Relaxed structures: P63/mmc MoTe2(0001) on Fm-3m Cs2PbCl6(111)

4 cells of MoTe2(0001) on 1 of Cs2PbCl6(111), with [2-1-10] along [10-1]; the film is strained by +3.5% and +3.5% in the plane and −2.1% along its normal. The learned potential PET-MAD placed the film on the substrate, for up to three pairs of terminations. DFT then relaxed up to 6 Å on each side of the interface, with the rest of the substrate held and the rest of the film rigid, and the same atoms of each slab alone.

The interface (24 Cl, 8 Cs, 16 Mo, 4 Pb and 32 Te atoms), relaxed in r2SCAN+rVV10:
84
Lattice="7.3373 0 0 -3.6687 6.3543 0 0 0 64" pbc="T T F"
Cl 1.806 1.052 7.774
Cl 5.523 1.052 7.78
Cl 3.66 4.272 7.772
Cs 0 4.238 7.861
Pb -0.001 0.006 9.212
Cl -0.002 2.07 10.71
Cl -1.884 5.326 10.706
Cl 1.88 5.327 10.706
Cs 3.668 2.123 10.784
Cs 0 0 13.772
Cl 3.669 0.041 13.801
Cl 1.87 3.157 13.801
Cl 5.468 3.157 13.801
Pb 3.669 2.118 15.27
Cl 1.87 1.079 16.739
Cl 5.468 1.079 16.739
Cl 3.669 4.195 16.739
Cs 0 4.236 16.768
Cs 3.669 2.118 19.763
Cl 0 2.159 19.792
Cl -1.799 5.275 19.792
Cl 1.799 5.275 19.792
Pb 0 4.236 21.261
Cl -1.799 3.198 22.73
Cl 1.799 3.198 22.73
Cl 0 6.314 22.73
Cs 0 0 22.759
Cs 0.014 4.228 25.715
Cl 1.806 1.029 25.799
Cl 5.554 1.028 25.804
Cl 3.678 4.274 25.802
Pb -3.655 6.347 27.314
Cs 3.682 2.109 28.5
Cl 0.017 2.108 28.78
Cl -1.822 5.29 28.78
Cl 1.853 5.29 28.784
Te 1.862 1.051 31.978
Te 5.517 1.052 31.978
Te 0.021 4.225 31.967
Te 3.69 4.217 31.978
Mo -1.809 3.168 33.731
Mo 1.851 3.168 33.73
Mo -3.648 6.343 33.714
Mo 0.021 6.338 33.73
Te 1.851 1.045 35.47
Te 5.528 1.045 35.47
Te 0.021 4.225 35.479
Te 3.689 4.229 35.47
Te -1.812 3.166 38.904
Te 1.857 3.166 38.904
Te -3.646 6.343 38.904
Te 0.023 6.343 38.904
Mo 1.857 1.048 40.664
Mo 5.525 1.048 40.664
Mo 0.022 4.225 40.664
Mo 3.691 4.225 40.664
Te -1.812 3.165 42.424
Te 1.856 3.165 42.424
Te -3.647 6.342 42.424
Te 0.022 6.342 42.424
Te 1.865 1.049 45.884
Te 5.534 1.049 45.884
Te 0.031 4.226 45.884
Te 3.7 4.226 45.884
Mo -1.804 3.167 47.645
Mo 1.865 3.167 47.645
Mo -3.638 6.344 47.645
Mo 0.031 6.344 47.645
Te 1.864 1.047 49.404
Te 5.533 1.047 49.404
Te 0.03 4.224 49.404
Te 3.699 4.224 49.404
Te -1.808 3.168 52.77
Te 1.861 3.168 52.77
Te -3.642 6.346 52.77
Te 0.026 6.346 52.77
Mo 1.86 1.051 54.524
Mo 5.528 1.051 54.524
Mo 0.025 4.229 54.524
Mo 3.694 4.229 54.524
Te -1.808 3.168 56.279
Te 1.861 3.168 56.279
Te -3.642 6.345 56.279
Te 0.027 6.345 56.279

The strained slab of P63/mmc MoTe2(0001) alone (16 Mo and 32 Te atoms), relaxed in r2SCAN+rVV10:
48
Lattice="7.3373 0 0 -3.6687 6.3543 0 0 0 38.4" pbc="T T F"
Te 1.851 1.047 7.046
Te 5.519 1.047 7.046
Te 0.016 4.224 7.046
Te 3.685 4.224 7.046
Mo -1.818 3.165 8.795
Mo 1.851 3.165 8.795
Mo -3.652 6.342 8.795
Mo 0.017 6.342 8.795
Te 1.851 1.047 10.545
Te 5.519 1.047 10.545
Te 0.016 4.224 10.545
Te 3.685 4.224 10.545
Te -1.822 3.166 13.953
Te 1.847 3.166 13.953
Te -3.656 6.343 13.953
Te 0.013 6.343 13.953
Mo 1.847 1.048 15.713
Mo 5.515 1.048 15.713
Mo 0.012 4.225 15.713
Mo 3.681 4.225 15.713
Te -1.822 3.165 17.472
Te 1.846 3.165 17.472
Te -3.657 6.343 17.472
Te 0.012 6.343 17.472
Te 1.855 1.05 20.933
Te 5.524 1.05 20.933
Te 0.021 4.227 20.933
Te 3.69 4.227 20.933
Mo -1.813 3.167 22.694
Mo 1.855 3.167 22.694
Mo -3.648 6.344 22.694
Mo 0.021 6.344 22.694
Te 1.855 1.048 24.453
Te 5.523 1.048 24.453
Te 0.02 4.225 24.453
Te 3.689 4.225 24.453
Te -1.818 3.169 27.819
Te 1.851 3.169 27.819
Te -3.652 6.346 27.819
Te 0.016 6.346 27.819
Mo 1.85 1.052 29.573
Mo 5.518 1.052 29.573
Mo 0.015 4.229 29.573
Mo 3.684 4.229 29.573
Te -1.818 3.168 31.327
Te 1.851 3.168 31.327
Te -3.652 6.345 31.327
Te 0.017 6.345 31.327
